Relaxed structures: Sr2AuGe3

One point defect at a time was put into Sr2AuGe3: Ge vacancy (site 2 of 2); Sr vacancy (next to 4 Au and 8 Ge); Au vacancy. The perfect cell has 24 atoms. Its lattice was held, and the atoms relaxed.

A neutral Ge vacancy (site 2 of 2) in Sr2AuGe3 (Fmmm), 24-atom cell, relaxed in r2SCAN:
23
Lattice="-8.6483 0 0 0 -4.6427 -7.4794 0 -4.6427 7.4794" pbc="T T T"
Ge -2.132 -4.643 -6.314
Ge -8.607 -4.643 -5.077
Au -4.168 -4.643 -4.903
Sr -6.507 -6.954 -3.708
Sr -6.507 -2.331 -3.708
Au -0.035 -4.643 -2.552
Ge -4.405 -4.643 -2.432
Ge -2.194 -4.643 -1.26
Ge -6.545 -4.643 -1.202
Sr -8.628 -7.005 0.008
Sr -4.351 -6.999 -0.018
Sr -8.628 -2.28 0.008
Sr -4.351 -2.287 -0.018
Ge -2.206 -4.643 1.202
Ge -6.469 -4.643 1.256
Ge -4.314 -4.643 2.462
Au -0.024 -4.643 2.478
Sr -2.145 -6.947 3.727
Sr -2.145 -2.338 3.727
Ge -8.579 -4.643 5.02
Au -4.387 -4.643 4.981
Ge -2.125 -4.643 6.178
Ge -6.482 -4.643 6.389

A neutral Ge vacancy (site 2 of 2) in Sr2AuGe3 (Fmmm), 24-atom cell, relaxed in PBEsol:
23
Lattice="-8.6086 0 0 0 -4.5706 -7.4454 0 -4.5706 7.4454" pbc="T T T"
Ge -2.123 -4.571 -6.27
Ge -8.544 -4.571 -5.065
Au -4.199 -4.571 -4.914
Sr -6.47 -6.837 -3.7
Sr -6.47 -2.304 -3.7
Au -0.031 -4.571 -2.544
Ge -4.37 -4.571 -2.435
Ge -2.176 -4.571 -1.256
Ge -6.509 -4.571 -1.201
Sr -8.595 -6.886 0.004
Sr -4.329 -6.891 -0.01
Sr -8.595 -2.255 0.004
Sr -4.329 -2.25 -0.01
Ge -2.184 -4.571 1.205
Ge -6.44 -4.571 1.254
Ge -4.295 -4.571 2.463
Au -0.017 -4.571 2.475
Sr -2.142 -6.846 3.708
Sr -2.142 -2.295 3.708
Ge -8.535 -4.571 5.001
Au -4.372 -4.571 4.967
Ge -2.121 -4.571 6.151
Ge -6.455 -4.571 6.381

A neutral Sr vacancy (next to 4 Au and 8 Ge) in Sr2AuGe3 (Fmmm), 24-atom cell, relaxed in r2SCAN:
{"group": "C222", "cell": {"a": 9.285, "b": 14.959, "c": 8.648}, "sites": [["Au", "8l", 0.2438, 0.4156, 0.2521], ["Ge", "8l", 0.2452, 0.0834, 0.754], ["Ge", "8l", 0.2452, 0.3326, 0.5069], ["Ge", "8l", 0.2488, 0.3325, 0.9977], ["Sr", "2b", 0, 0.5, 0], ["Sr", "2c", 0, 0.5, 0.5], ["Sr", "2d", 0, 0, 0.5], ["Sr", "8l", 0.0027, 0.2461, 0.2484]]}

A neutral Sr vacancy (next to 4 Au and 8 Ge) in Sr2AuGe3 (Fmmm), 24-atom cell, relaxed in PBEsol:
{"group": "C222", "cell": {"a": 9.141, "b": 14.891, "c": 8.609}, "sites": [["Au", "8l", 0.245, 0.4153, 0.253], ["Ge", "8l", 0.2377, 0.0826, 0.755], ["Ge", "8l", 0.2399, 0.3326, 0.5077], ["Ge", "8l", 0.2439, 0.3325, 0.9987], ["Sr", "2b", 0, 0.5, 0], ["Sr", "2c", 0, 0.5, 0.5], ["Sr", "2d", 0, 0, 0.5], ["Sr", "8l", 0.0028, 0.2466, 0.2485]]}

A neutral Au vacancy in Sr2AuGe3 (Fmmm), 24-atom cell, relaxed in r2SCAN:
23
Lattice="-8.6483 0 0 0 -4.6427 -7.4794 0 -4.6427 7.4794" pbc="T T T"
Ge -6.527 -4.643 -6.267
Ge -2.121 -4.643 -6.267
Au -4.324 -4.643 -4.997
Ge 0 -4.643 -4.99
Ge -4.324 -4.643 -2.471
Au 0 -4.643 -2.487
Ge -6.476 -4.643 -1.225
Ge -2.172 -4.643 -1.225
Sr -4.324 -6.981 0
Sr 0 -6.989 -0.006
Sr -4.324 -2.304 0
Sr 0 -2.297 -0.006
Ge -6.448 -4.643 1.218
Ge -2.201 -4.643 1.218
Ge -4.324 -4.643 2.528
Au 0 -4.643 2.499
Sr -6.465 -6.928 3.743
Sr -2.184 -6.928 3.743
Sr -6.465 -2.357 3.743
Sr -2.184 -2.357 3.743
Ge 0 -4.643 5.062
Ge -6.432 -4.643 6.204
Ge -2.217 -4.643 6.204

A neutral Au vacancy in Sr2AuGe3 (Fmmm), 24-atom cell, relaxed in PBEsol:
23
Lattice="-8.6086 0 0 0 -4.5706 -7.4454 0 -4.5706 7.4454" pbc="T T T"
Ge -6.487 -4.571 -6.245
Ge -2.122 -4.571 -6.245
Au -4.304 -4.571 -4.971
Ge 0 -4.571 -4.971
Ge -4.304 -4.571 -2.463
Au 0 -4.571 -2.478
Ge -6.448 -4.571 -1.219
Ge -2.16 -4.571 -1.219
Sr -4.304 -6.865 0.006
Sr 0 -6.879 -0.008
Sr -4.304 -2.276 0.006
Sr 0 -2.262 -0.008
Ge -6.419 -4.571 1.227
Ge -2.189 -4.571 1.227
Au 0 -4.571 2.488
Ge -4.304 -4.571 2.55
Sr -6.44 -6.829 3.725
Sr -2.169 -6.829 3.725
Sr -6.44 -2.313 3.725
Sr -2.169 -2.313 3.725
Ge 0 -4.571 5.033
Ge -6.377 -4.571 6.157
Ge -2.231 -4.571 6.157
